Relaxed structures from a DFT study of these cases:
- a 2-atom Sb cluster on Ta(110)
- a single Sb adatom on Ta(110)
- a 3-atom Sb cluster on Ta(110)
- a 4-atom Sb cluster on Ta(110)
- a 5-atom Sb cluster on Ta(110)
- a 6-atom Sb cluster on Ta(110)

They can include metastable forms and reference structures, such as a clean host or a free molecule. Learned potentials proposed many of the starting structures, and made any amorphous part.

A slab (Sb4Ta96), relaxed in PBEsol with the first 48 atoms held:
100
Lattice="11.3674 -8.038 0 7.5783 10.7173 0 0 0 25.4016" pbc="T T F"
Ta 7.579 -5.358 1.992
Ta 10.42 -5.358 1.992
Ta 3.789 -2.68 1.992
Ta 6.631 -2.68 1.992
Ta 9.473 -2.68 1.992
Ta 12.314 -2.68 1.992
Ta 0 0 1.992
Ta 2.842 0 1.992
Ta 5.684 0 1.992
Ta 8.526 0 1.992
Ta 11.367 0 1.992
Ta 14.209 0 1.992
Ta 1.895 2.68 1.992
Ta 4.737 2.68 1.992
Ta 7.579 2.68 1.992
Ta 10.42 2.68 1.992
Ta 13.262 2.68 1.992
Ta 16.104 2.68 1.992
Ta 3.789 5.358 1.992
Ta 6.631 5.358 1.992
Ta 9.473 5.358 1.992
Ta 12.314 5.358 1.992
Ta 5.684 8.038 1.992
Ta 8.526 8.038 1.992
Ta 9.473 -6.698 4.312
Ta 5.684 -4.019 4.312
Ta 8.526 -4.019 4.312
Ta 11.367 -4.019 4.312
Ta 1.895 -1.34 4.312
Ta 4.737 -1.34 4.312
Ta 7.579 -1.34 4.312
Ta 10.42 -1.34 4.312
Ta 13.262 -1.34 4.312
Ta 0.947 1.34 4.312
Ta 3.789 1.34 4.312
Ta 6.631 1.34 4.312
Ta 9.473 1.34 4.312
Ta 12.314 1.34 4.312
Ta 15.156 1.34 4.312
Ta 2.842 4.019 4.312
Ta 5.684 4.019 4.312
Ta 8.526 4.019 4.312
Ta 11.367 4.019 4.312
Ta 14.209 4.019 4.312
Ta 4.737 6.698 4.312
Ta 7.579 6.698 4.312
Ta 10.42 6.698 4.312
Ta 6.631 9.378 4.312
Ta 7.582 -5.362 6.594
Ta 10.426 -5.359 6.592
Ta 13.261 -5.354 6.615
Ta 3.792 -2.679 6.591
Ta 6.628 -2.68 6.591
Ta 9.466 -2.692 6.583
Ta 12.325 -2.678 6.631
Ta 15.155 -2.67 6.643
Ta 2.839 0.003 6.594
Ta 5.675 -0.011 6.577
Ta 8.521 0.002 6.634
Ta 14.21 -0.009 6.643
Ta 17.041 -0.001 6.631
Ta 4.726 2.684 6.617
Ta 13.273 2.675 6.618
Ta 16.105 2.674 6.615
Ta 18.94 2.679 6.592
Ta 9.477 5.357 6.635
Ta 12.323 5.37 6.577
Ta 8.533 8.051 6.583
Ta 11.375 -0.001 6.658
Ta 7.585 2.691 6.668
Ta 10.413 2.668 6.668
Ta 6.623 5.36 6.658
Ta 9.486 -6.69 8.834
Ta 12.301 -6.707 8.834
Ta 11.377 -4.05 8.827
Ta 8.525 -4.027 8.828
Ta 10.349 -1.442 8.84
Ta 1.896 -1.332 8.828
Ta 4.742 -1.34 8.82
Ta 6.554 1.249 8.846
Ta 3.735 1.335 8.834
Ta 17.989 1.371 8.827
Ta 14.264 4.024 8.834
Ta 11.445 4.109 8.846
Ta 13.256 6.699 8.82
Ta 7.65 6.801 8.84
Ta 14.194 -4 8.851
Ta 7.538 -1.376 8.857
Ta 13.235 -1.31 8.903
Ta 15.171 1.321 8.851
Ta 12.363 1.412 8.903
Ta 5.635 3.947 8.903
Ta 4.763 6.67 8.903
Ta 10.461 6.735 8.857
Ta 9.427 1.284 8.957
Ta 8.571 4.075 8.958
Sb 11.357 -0.135 11.061
Sb 7.433 2.534 11.142
Sb 10.565 2.825 11.141
Sb 6.641 5.494 11.061

A slab (Sb4Ta96), relaxed in RPBE with the first 48 atoms held:
100
Lattice="11.5673 -8.1793 0 7.7115 10.9058 0 0 0 25.8483" pbc="T T F"
Ta 7.712 -5.453 2.027
Ta 10.603 -5.452 2.027
Ta 3.856 -2.727 2.027
Ta 6.748 -2.727 2.027
Ta 9.64 -2.727 2.027
Ta 12.531 -2.727 2.027
Ta 0 0 2.027
Ta 2.892 0 2.027
Ta 5.784 0 2.027
Ta 8.676 0 2.027
Ta 11.567 0 2.027
Ta 14.459 0 2.027
Ta 1.928 2.727 2.027
Ta 4.82 2.727 2.027
Ta 7.712 2.727 2.027
Ta 10.603 2.727 2.027
Ta 13.495 2.727 2.027
Ta 16.387 2.727 2.027
Ta 3.856 5.452 2.027
Ta 6.748 5.452 2.027
Ta 9.64 5.452 2.027
Ta 12.531 5.452 2.027
Ta 5.784 8.179 2.027
Ta 8.676 8.179 2.027
Ta 9.64 -6.816 4.388
Ta 5.784 -4.09 4.388
Ta 8.676 -4.09 4.388
Ta 11.567 -4.09 4.388
Ta 1.928 -1.363 4.388
Ta 4.82 -1.363 4.388
Ta 7.712 -1.363 4.388
Ta 10.603 -1.363 4.388
Ta 13.495 -1.363 4.388
Ta 0.964 1.363 4.388
Ta 3.856 1.363 4.388
Ta 6.748 1.363 4.388
Ta 9.64 1.363 4.388
Ta 12.531 1.363 4.388
Ta 15.423 1.363 4.388
Ta 2.892 4.09 4.388
Ta 5.784 4.09 4.388
Ta 8.676 4.09 4.388
Ta 11.567 4.09 4.388
Ta 14.459 4.09 4.388
Ta 4.82 6.816 4.388
Ta 7.712 6.816 4.388
Ta 10.603 6.816 4.388
Ta 6.748 9.542 4.388
Ta 9.649 -2.714 6.702
Ta 12.535 -2.728 6.718
Ta 5.793 0.013 6.702
Ta 8.678 0.003 6.708
Ta 11.568 0 6.719
Ta 14.462 -0.004 6.718
Ta 1.922 2.718 6.744
Ta 4.817 2.73 6.718
Ta 7.711 2.727 6.719
Ta 10.601 2.724 6.708
Ta 13.486 2.714 6.702
Ta 9.63 5.441 6.702
Ta 3.856 5.453 6.718
Ta 6.743 5.455 6.718
Ta 5.79 8.188 6.744
Ta 7.712 -5.453 6.789
Ta 10.601 -5.466 6.757
Ta 3.856 -2.726 6.789
Ta 6.749 -2.725 6.761
Ta 0 0 6.755
Ta 2.88 -0.007 6.757
Ta 16.398 2.733 6.757
Ta 12.53 5.451 6.761
Ta 8.678 8.192 6.757
Ta 11.617 -4.084 8.976
Ta 8.772 -3.967 9.021
Ta 10.607 -1.356 8.981
Ta 13.498 -1.365 8.979
Ta 7.738 -1.326 8.99
Ta 4.904 -1.23 9.019
Ta 0.947 1.339 9.022
Ta 15.434 1.314 8.976
Ta 3.844 1.413 8.976
Ta 6.754 1.369 8.981
Ta 9.639 1.363 8.964
Ta 12.525 1.358 8.981
Ta 14.375 3.957 9.02
Ta 2.901 4.102 8.981
Ta 5.781 4.091 8.979
Ta 8.672 4.082 8.981
Ta 11.541 4.052 8.99
Ta 10.507 6.693 9.021
Ta 4.811 6.804 8.981
Ta 7.662 6.81 8.976
Ta 6.765 9.567 9.022
Ta 9.63 -6.81 9.066
Ta 5.784 -4.089 9.127
Ta 1.937 -1.369 9.066
Sb 3.994 -2.82 11.139
Sb 15.283 5.547 11.139
Sb 6.887 -4.848 13.882
Sb 4.697 -3.3 13.882

A slab (Sb4Ta96), relaxed in PBEsol with the first 48 atoms held:
100
Lattice="11.3674 -8.038 0 7.5783 10.7173 0 0 0 25.4016" pbc="T T F"
Ta 7.579 -5.358 1.992
Ta 10.42 -5.358 1.992
Ta 3.789 -2.68 1.992
Ta 6.631 -2.68 1.992
Ta 9.473 -2.68 1.992
Ta 12.314 -2.68 1.992
Ta 0 0 1.992
Ta 2.842 0 1.992
Ta 5.684 0 1.992
Ta 8.526 0 1.992
Ta 11.367 0 1.992
Ta 14.209 0 1.992
Ta 1.895 2.68 1.992
Ta 4.737 2.68 1.992
Ta 7.579 2.68 1.992
Ta 10.42 2.68 1.992
Ta 13.262 2.68 1.992
Ta 16.104 2.68 1.992
Ta 3.789 5.358 1.992
Ta 6.631 5.358 1.992
Ta 9.473 5.358 1.992
Ta 12.314 5.358 1.992
Ta 5.684 8.038 1.992
Ta 8.526 8.038 1.992
Ta 9.473 -6.698 4.312
Ta 5.684 -4.019 4.312
Ta 8.526 -4.019 4.312
Ta 11.367 -4.019 4.312
Ta 1.895 -1.34 4.312
Ta 4.737 -1.34 4.312
Ta 7.579 -1.34 4.312
Ta 10.42 -1.34 4.312
Ta 13.262 -1.34 4.312
Ta 0.947 1.34 4.312
Ta 3.789 1.34 4.312
Ta 6.631 1.34 4.312
Ta 9.473 1.34 4.312
Ta 12.314 1.34 4.312
Ta 15.156 1.34 4.312
Ta 2.842 4.019 4.312
Ta 5.684 4.019 4.312
Ta 8.526 4.019 4.312
Ta 11.367 4.019 4.312
Ta 14.209 4.019 4.312
Ta 4.737 6.698 4.312
Ta 7.579 6.698 4.312
Ta 10.42 6.698 4.312
Ta 6.631 9.378 4.312
Ta 10.418 -5.374 6.639
Ta 6.631 -2.68 6.639
Ta 9.482 -2.667 6.583
Ta 12.318 -2.682 6.601
Ta 0 0 6.641
Ta 2.828 -0.007 6.639
Ta 5.692 0.013 6.583
Ta 8.527 0.002 6.59
Ta 11.368 0 6.6
Ta 14.213 -0.002 6.601
Ta 1.889 2.671 6.624
Ta 4.733 2.682 6.601
Ta 7.578 2.68 6.6
Ta 10.419 2.678 6.59
Ta 13.254 2.667 6.583
Ta 16.118 2.686 6.639
Ta 9.463 5.347 6.583
Ta 3.789 5.359 6.6
Ta 6.628 5.362 6.601
Ta 12.315 5.359 6.64
Ta 5.689 8.046 6.624
Ta 8.527 8.054 6.639
Ta 7.58 -5.36 6.67
Ta 3.788 -2.678 6.67
Ta 11.412 -4.017 8.827
Ta 7.599 -1.309 8.838
Ta 10.424 -1.328 8.831
Ta 13.265 -1.341 8.828
Ta 6.64 1.347 8.831
Ta 9.473 1.34 8.814
Ta 12.305 1.332 8.831
Ta 15.17 1.296 8.827
Ta 3.776 1.383 8.827
Ta 2.849 4.029 8.833
Ta 5.681 4.021 8.828
Ta 8.522 4.008 8.831
Ta 11.347 3.989 8.838
Ta 4.729 6.688 8.833
Ta 7.533 6.697 8.827
Ta 9.465 -6.693 8.925
Ta 8.623 -3.898 8.864
Ta 1.903 -1.345 8.925
Ta 4.818 -1.207 8.863
Ta 0.934 1.321 8.873
Ta 14.128 3.886 8.862
Ta 10.323 6.577 8.864
Ta 6.644 9.396 8.873
Ta 5.684 -4.019 8.971
Sb 3.917 -2.768 10.943
Sb 15.028 5.447 10.943
Sb 6.77 -4.773 13.611
Sb 4.602 -3.252 13.612

A slab (Sb5Ta96), relaxed in r2SCAN+rVV10 with the first 48 atoms held:
101
Lattice="11.4114 -8.0691 0 7.6076 10.7588 0 0 0 25.5" pbc="T T F"
Ta 7.608 -5.379 2
Ta 10.46 -5.379 2
Ta 3.804 -2.69 2
Ta 6.657 -2.69 2
Ta 9.51 -2.69 2
Ta 12.362 -2.69 2
Ta 0 0 2
Ta 2.853 0 2
Ta 5.706 0 2
Ta 8.559 0 2
Ta 11.411 0 2
Ta 14.264 0 2
Ta 1.902 2.69 2
Ta 4.755 2.69 2
Ta 7.608 2.69 2
Ta 10.46 2.69 2
Ta 13.313 2.69 2
Ta 16.166 2.69 2
Ta 3.804 5.379 2
Ta 6.657 5.379 2
Ta 9.51 5.379 2
Ta 12.362 5.379 2
Ta 5.706 8.069 2
Ta 8.559 8.069 2
Ta 9.51 -6.724 4.329
Ta 5.706 -4.035 4.329
Ta 8.559 -4.035 4.329
Ta 11.411 -4.035 4.329
Ta 1.902 -1.345 4.329
Ta 4.755 -1.345 4.329
Ta 7.608 -1.345 4.329
Ta 10.46 -1.345 4.329
Ta 13.313 -1.345 4.329
Ta 0.951 1.345 4.329
Ta 3.804 1.345 4.329
Ta 6.657 1.345 4.329
Ta 9.51 1.345 4.329
Ta 12.362 1.345 4.329
Ta 15.215 1.345 4.329
Ta 2.853 4.035 4.329
Ta 5.706 4.035 4.329
Ta 8.559 4.035 4.329
Ta 11.411 4.035 4.329
Ta 14.264 4.035 4.329
Ta 4.755 6.724 4.329
Ta 7.608 6.724 4.329
Ta 10.46 6.724 4.329
Ta 6.657 9.414 4.329
Ta 7.608 -5.379 6.613
Ta 10.451 -5.394 6.594
Ta 3.802 -2.683 6.616
Ta 6.657 -2.696 6.621
Ta 9.505 -2.688 6.642
Ta 2.855 -0.002 6.618
Ta 5.699 -0.013 6.615
Ta 17.124 0.013 6.615
Ta 1.908 2.675 6.639
Ta 13.317 2.688 6.642
Ta 16.166 2.696 6.621
Ta 9.503 5.394 6.64
Ta 12.372 5.394 6.594
Ta 8.556 8.071 6.618
Ta 7.61 10.752 6.616
Ta 12.371 -2.684 6.689
Ta 8.564 0.001 6.676
Ta 11.411 0 6.71
Ta 14.259 0 6.675
Ta 4.765 2.701 6.678
Ta 7.608 2.692 6.688
Ta 10.452 2.684 6.689
Ta 3.804 5.378 6.688
Ta 6.646 5.368 6.678
Ta 9.517 -6.722 8.865
Ta 11.331 -4.171 8.87
Ta 14.209 -4.106 8.925
Ta 8.526 -4.046 8.873
Ta 4.748 -1.357 8.858
Ta 7.579 -1.408 8.897
Ta 1.902 -1.345 8.866
Ta 16.21 -1.237 8.885
Ta 6.613 1.237 8.885
Ta 0.971 1.285 8.88
Ta 3.812 1.311 8.874
Ta 15.244 1.408 8.897
Ta 14.297 4.046 8.873
Ta 8.613 4.106 8.925
Ta 11.492 4.172 8.87
Ta 13.306 6.722 8.865
Ta 7.6 6.758 8.874
Ta 10.44 6.785 8.881
Ta 6.664 9.426 8.858
Ta 10.428 -1.435 8.956
Ta 13.35 -1.288 9.02
Ta 9.472 1.288 9.02
Ta 12.395 1.436 8.956
Ta 5.705 4.035 9.03
Sb 7.47 2.654 11.102
Sb 3.94 5.415 11.102
Sb 12.305 -2.988 11.18
Sb 11.413 0 11.185
Sb 10.517 2.988 11.18

A slab (Sb5Ta96), relaxed in r2SCAN+rVV10 with the first 48 atoms held:
101
Lattice="11.4114 -8.0691 0 7.6076 10.7588 0 0 0 25.5" pbc="T T F"
Ta 7.608 -5.379 2
Ta 10.46 -5.379 2
Ta 3.804 -2.69 2
Ta 6.657 -2.69 2
Ta 9.51 -2.69 2
Ta 12.362 -2.69 2
Ta 0 0 2
Ta 2.853 0 2
Ta 5.706 0 2
Ta 8.559 0 2
Ta 11.411 0 2
Ta 14.264 0 2
Ta 1.902 2.69 2
Ta 4.755 2.69 2
Ta 7.608 2.69 2
Ta 10.46 2.69 2
Ta 13.313 2.69 2
Ta 16.166 2.69 2
Ta 3.804 5.379 2
Ta 6.657 5.379 2
Ta 9.51 5.379 2
Ta 12.362 5.379 2
Ta 5.706 8.069 2
Ta 8.559 8.069 2
Ta 9.51 -6.724 4.329
Ta 5.706 -4.035 4.329
Ta 8.559 -4.035 4.329
Ta 11.411 -4.035 4.329
Ta 1.902 -1.345 4.329
Ta 4.755 -1.345 4.329
Ta 7.608 -1.345 4.329
Ta 10.46 -1.345 4.329
Ta 13.313 -1.345 4.329
Ta 0.951 1.345 4.329
Ta 3.804 1.345 4.329
Ta 6.657 1.345 4.329
Ta 9.51 1.345 4.329
Ta 12.362 1.345 4.329
Ta 15.215 1.345 4.329
Ta 2.853 4.035 4.329
Ta 5.706 4.035 4.329
Ta 8.559 4.035 4.329
Ta 11.411 4.035 4.329
Ta 14.264 4.035 4.329
Ta 4.755 6.724 4.329
Ta 7.608 6.724 4.329
Ta 10.46 6.724 4.329
Ta 6.657 9.414 4.329
Ta 10.461 -5.396 6.626
Ta 3.801 -2.685 6.623
Ta 6.642 -2.687 6.629
Ta 0.022 -0.003 6.621
Ta 2.859 0.008 6.645
Ta 1.912 2.69 6.648
Ta 7.599 2.69 6.648
Ta 10.451 2.697 6.642
Ta 13.309 2.703 6.621
Ta 16.194 2.704 6.581
Ta 9.5 5.373 6.637
Ta 12.341 5.378 6.632
Ta 15.186 5.362 6.576
Ta 5.718 8.061 6.634
Ta 8.562 8.065 6.628
Ta 9.516 -2.675 6.679
Ta 12.38 -2.692 6.688
Ta 5.7 0.01 6.65
Ta 8.548 0.006 6.686
Ta 11.403 -0.002 6.701
Ta 14.273 -0.007 6.671
Ta 4.754 2.693 6.665
Ta 3.808 5.37 6.656
Ta 6.649 5.371 6.663
Ta 8.414 -4.194 8.845
Ta 15.368 1.499 8.836
Ta 11.314 -4.147 8.919
Ta 14.246 -4.051 8.907
Ta 7.558 -1.435 8.927
Ta 4.712 -1.322 8.874
Ta 1.001 1.312 8.877
Ta 3.806 1.355 8.914
Ta 6.639 1.354 8.91
Ta 9.579 1.416 8.949
Ta 12.487 1.486 8.948
Ta 5.685 4.042 8.941
Ta 8.494 4.048 8.876
Ta 17.162 3.982 8.887
Ta 11.343 4.063 8.902
Ta 14.221 4.084 8.871
Ta 4.771 6.739 8.899
Ta 7.633 6.714 8.885
Ta 10.467 6.738 8.864
Ta 13.243 6.743 8.89
Ta 6.728 9.392 8.877
Ta 9.506 9.401 8.874
Ta 10.448 -1.359 9.049
Ta 13.319 -1.341 9.009
Sb 8.306 0.126 11.139
Sb 14.583 0.189 11.095
Sb 9.303 -3.058 11.175
Sb 12.405 -2.913 11.192
Sb 11.445 0.275 11.244

A slab (Sb5Ta96), relaxed in r2SCAN+rVV10 with the first 48 atoms held:
101
Lattice="11.4114 -8.0691 0 7.6076 10.7588 0 0 0 25.5" pbc="T T F"
Ta 7.608 -5.379 2
Ta 10.46 -5.379 2
Ta 3.804 -2.69 2
Ta 6.657 -2.69 2
Ta 9.51 -2.69 2
Ta 12.362 -2.69 2
Ta 0 0 2
Ta 2.853 0 2
Ta 5.706 0 2
Ta 8.559 0 2
Ta 11.411 0 2
Ta 14.264 0 2
Ta 1.902 2.69 2
Ta 4.755 2.69 2
Ta 7.608 2.69 2
Ta 10.46 2.69 2
Ta 13.313 2.69 2
Ta 16.166 2.69 2
Ta 3.804 5.379 2
Ta 6.657 5.379 2
Ta 9.51 5.379 2
Ta 12.362 5.379 2
Ta 5.706 8.069 2
Ta 8.559 8.069 2
Ta 9.51 -6.724 4.329
Ta 5.706 -4.035 4.329
Ta 8.559 -4.035 4.329
Ta 11.411 -4.035 4.329
Ta 1.902 -1.345 4.329
Ta 4.755 -1.345 4.329
Ta 7.608 -1.345 4.329
Ta 10.46 -1.345 4.329
Ta 13.313 -1.345 4.329
Ta 0.951 1.345 4.329
Ta 3.804 1.345 4.329
Ta 6.657 1.345 4.329
Ta 9.51 1.345 4.329
Ta 12.362 1.345 4.329
Ta 15.215 1.345 4.329
Ta 2.853 4.035 4.329
Ta 5.706 4.035 4.329
Ta 8.559 4.035 4.329
Ta 11.411 4.035 4.329
Ta 14.264 4.035 4.329
Ta 4.755 6.724 4.329
Ta 7.608 6.724 4.329
Ta 10.46 6.724 4.329
Ta 6.657 9.414 4.329
Ta 7.608 -5.379 6.649
Ta 9.508 -2.694 6.642
Ta 12.357 -2.696 6.632
Ta 15.193 -2.676 6.62
Ta 5.724 0.006 6.631
Ta 8.564 -0.009 6.627
Ta 11.41 0.003 6.622
Ta 14.263 0.008 6.632
Ta 4.778 2.717 6.576
Ta 7.627 2.679 6.617
Ta 10.47 2.694 6.63
Ta 13.313 2.699 6.641
Ta 6.636 5.349 6.568
Ta 9.509 5.368 6.633
Ta 11.398 -8.058 6.656
Ta 10.457 -5.384 6.651
Ta 13.305 -5.376 6.658
Ta 6.667 -2.695 6.66
Ta 2.853 0.001 6.688
Ta 17.1 0.006 6.66
Ta 16.165 2.7 6.654
Ta 12.368 5.379 6.662
Ta 8.55 8.066 6.693
Ta 11.411 8.064 6.701
Ta 9.483 -6.695 8.933
Ta 12.312 -6.708 8.926
Ta 5.769 -4.066 8.931
Ta 8.597 -4.05 8.89
Ta 11.4 -4.028 8.889
Ta 14.213 -3.973 8.876
Ta 7.663 -1.379 8.881
Ta 10.474 -1.322 8.867
Ta 13.307 -1.343 8.878
Ta 16.07 -1.314 8.887
Ta 4.826 -1.21 8.939
Ta 6.736 1.327 8.882
Ta 9.519 1.334 8.869
Ta 12.337 1.336 8.866
Ta 15.178 1.363 8.886
Ta 18.002 1.406 8.913
Ta 3.967 1.537 8.861
Ta 5.713 4.033 8.857
Ta 8.604 3.97 8.884
Ta 11.46 4.018 8.885
Ta 14.283 4.013 8.891
Ta 7.454 6.493 8.852
Ta 10.342 6.634 8.976
Ta 9.509 9.408 9.008
Sb 4.089 -2.872 11.043
Sb 2.895 0.33 11.028
Sb 8.127 7.972 10.991
Sb 3.233 -1.328 13.438
Sb 8.396 8.32 13.726

A slab (Sb5Ta96), relaxed in r2SCAN+rVV10 with the first 48 atoms held:
101
Lattice="11.4114 -8.0691 0 7.6076 10.7588 0 0 0 25.5" pbc="T T F"
Ta 7.608 -5.379 2
Ta 10.46 -5.379 2
Ta 3.804 -2.69 2
Ta 6.657 -2.69 2
Ta 9.51 -2.69 2
Ta 12.362 -2.69 2
Ta 0 0 2
Ta 2.853 0 2
Ta 5.706 0 2
Ta 8.559 0 2
Ta 11.411 0 2
Ta 14.264 0 2
Ta 1.902 2.69 2
Ta 4.755 2.69 2
Ta 7.608 2.69 2
Ta 10.46 2.69 2
Ta 13.313 2.69 2
Ta 16.166 2.69 2
Ta 3.804 5.379 2
Ta 6.657 5.379 2
Ta 9.51 5.379 2
Ta 12.362 5.379 2
Ta 5.706 8.069 2
Ta 8.559 8.069 2
Ta 9.51 -6.724 4.329
Ta 5.706 -4.035 4.329
Ta 8.559 -4.035 4.329
Ta 11.411 -4.035 4.329
Ta 1.902 -1.345 4.329
Ta 4.755 -1.345 4.329
Ta 7.608 -1.345 4.329
Ta 10.46 -1.345 4.329
Ta 13.313 -1.345 4.329
Ta 0.951 1.345 4.329
Ta 3.804 1.345 4.329
Ta 6.657 1.345 4.329
Ta 9.51 1.345 4.329
Ta 12.362 1.345 4.329
Ta 15.215 1.345 4.329
Ta 2.853 4.035 4.329
Ta 5.706 4.035 4.329
Ta 8.559 4.035 4.329
Ta 11.411 4.035 4.329
Ta 14.264 4.035 4.329
Ta 4.755 6.724 4.329
Ta 7.608 6.724 4.329
Ta 10.46 6.724 4.329
Ta 6.657 9.414 4.329
Ta 11.409 -8.062 6.631
Ta 7.617 -5.378 6.63
Ta 10.461 -5.376 6.643
Ta 13.315 -5.374 6.649
Ta 6.661 -2.701 6.638
Ta 12.366 -2.692 6.649
Ta 15.211 -2.693 6.649
Ta 14.261 -0.002 6.643
Ta 17.11 0 6.631
Ta 4.743 2.699 6.646
Ta 10.472 2.69 6.639
Ta 13.315 2.681 6.63
Ta 16.163 2.692 6.623
Ta 9.526 5.397 6.582
Ta 12.378 5.368 6.623
Ta 11.4 8.048 6.582
Ta 8.54 8.082 6.622
Ta 9.516 -2.7 6.658
Ta 2.842 0.005 6.658
Ta 5.704 0.006 6.692
Ta 8.563 -0.003 6.719
Ta 11.424 -0.003 6.658
Ta 7.602 2.69 6.692
Ta 6.648 5.389 6.658
Ta 10.466 6.721 8.843
Ta 12.338 -6.717 8.884
Ta 8.609 -4.06 8.89
Ta 11.447 -4.075 8.896
Ta 14.242 -4.019 8.928
Ta 4.622 -1.534 8.858
Ta 10.56 -1.415 8.904
Ta 13.363 -1.364 8.896
Ta 16.152 -1.324 8.884
Ta 12.403 1.306 8.89
Ta 18.062 1.349 8.879
Ta 3.764 1.395 8.906
Ta 15.218 1.374 8.868
Ta 11.482 4.012 8.878
Ta 14.276 4.027 8.871
Ta 17.09 4.022 8.868
Ta 5.645 4.055 8.906
Ta 8.692 4.222 8.858
Ta 13.358 6.665 8.878
Ta 7.552 6.797 8.879
Ta 9.423 9.443 8.879
Ta 7.49 -1.451 8.973
Ta 6.657 1.345 9.019
Ta 9.57 1.491 8.973
Sb 8.979 -0.297 11.011
Sb 5.294 -0.122 11.057
Sb 7.585 3.118 11.057
Sb 6.398 1.526 13.163
Sb 8.579 -0.014 13.735

A slab (Sb5Ta96), relaxed in RPBE with the first 48 atoms held:
101
Lattice="11.5673 -8.1793 0 7.7115 10.9058 0 0 0 25.8483" pbc="T T F"
Ta 7.712 -5.453 2.027
Ta 10.603 -5.452 2.027
Ta 3.856 -2.727 2.027
Ta 6.748 -2.727 2.027
Ta 9.64 -2.727 2.027
Ta 12.531 -2.727 2.027
Ta 0 0 2.027
Ta 2.892 0 2.027
Ta 5.784 0 2.027
Ta 8.676 0 2.027
Ta 11.567 0 2.027
Ta 14.459 0 2.027
Ta 1.928 2.727 2.027
Ta 4.82 2.727 2.027
Ta 7.712 2.727 2.027
Ta 10.603 2.727 2.027
Ta 13.495 2.727 2.027
Ta 16.387 2.727 2.027
Ta 3.856 5.452 2.027
Ta 6.748 5.452 2.027
Ta 9.64 5.452 2.027
Ta 12.531 5.452 2.027
Ta 5.784 8.179 2.027
Ta 8.676 8.179 2.027
Ta 9.64 -6.816 4.388
Ta 5.784 -4.09 4.388
Ta 8.676 -4.09 4.388
Ta 11.567 -4.09 4.388
Ta 1.928 -1.363 4.388
Ta 4.82 -1.363 4.388
Ta 7.712 -1.363 4.388
Ta 10.603 -1.363 4.388
Ta 13.495 -1.363 4.388
Ta 0.964 1.363 4.388
Ta 3.856 1.363 4.388
Ta 6.748 1.363 4.388
Ta 9.64 1.363 4.388
Ta 12.531 1.363 4.388
Ta 15.423 1.363 4.388
Ta 2.892 4.09 4.388
Ta 5.784 4.09 4.388
Ta 8.676 4.09 4.388
Ta 11.567 4.09 4.388
Ta 14.459 4.09 4.388
Ta 4.82 6.816 4.388
Ta 7.712 6.816 4.388
Ta 10.603 6.816 4.388
Ta 6.748 9.542 4.388
Ta 7.712 -5.453 6.704
Ta 10.593 -5.467 6.684
Ta 3.854 -2.719 6.707
Ta 6.748 -2.732 6.711
Ta 9.637 -2.726 6.732
Ta 2.894 -0.001 6.709
Ta 5.776 -0.011 6.707
Ta 1.932 2.714 6.731
Ta 13.498 2.726 6.732
Ta 16.387 2.732 6.711
Ta 9.635 5.465 6.731
Ta 12.542 5.467 6.684
Ta 5.791 8.19 6.707
Ta 8.674 8.18 6.709
Ta 7.714 10.899 6.707
Ta 12.54 -2.719 6.782
Ta 8.681 0.001 6.766
Ta 11.567 0 6.804
Ta 14.454 -0.001 6.766
Ta 4.83 2.739 6.768
Ta 7.713 2.728 6.779
Ta 10.595 2.719 6.782
Ta 6.737 5.441 6.768
Ta 3.854 5.452 6.779
Ta 9.647 -6.811 8.974
Ta 11.491 -4.221 8.988
Ta 14.404 -4.154 9.044
Ta 8.649 -4.099 8.983
Ta 1.928 -1.363 8.975
Ta 4.813 -1.373 8.968
Ta 7.684 -1.422 8.999
Ta 16.428 -1.264 9.004
Ta 0.982 1.308 8.988
Ta 3.864 1.337 8.98
Ta 6.707 1.264 9.004
Ta 15.45 1.422 8.999
Ta 14.486 4.099 8.983
Ta 8.731 4.154 9.044
Ta 11.644 4.221 8.989
Ta 7.703 6.843 8.98
Ta 13.488 6.811 8.974
Ta 10.586 6.872 8.988
Ta 6.755 9.553 8.968
Ta 10.576 -1.45 9.071
Ta 13.536 -1.304 9.141
Ta 9.598 1.305 9.141
Ta 12.559 1.45 9.071
Ta 5.783 4.09 9.134
Sb 12.472 -3.026 11.34
Sb 11.566 0 11.343
Sb 7.562 2.698 11.264
Sb 10.662 3.027 11.34
Sb 4.005 5.482 11.264
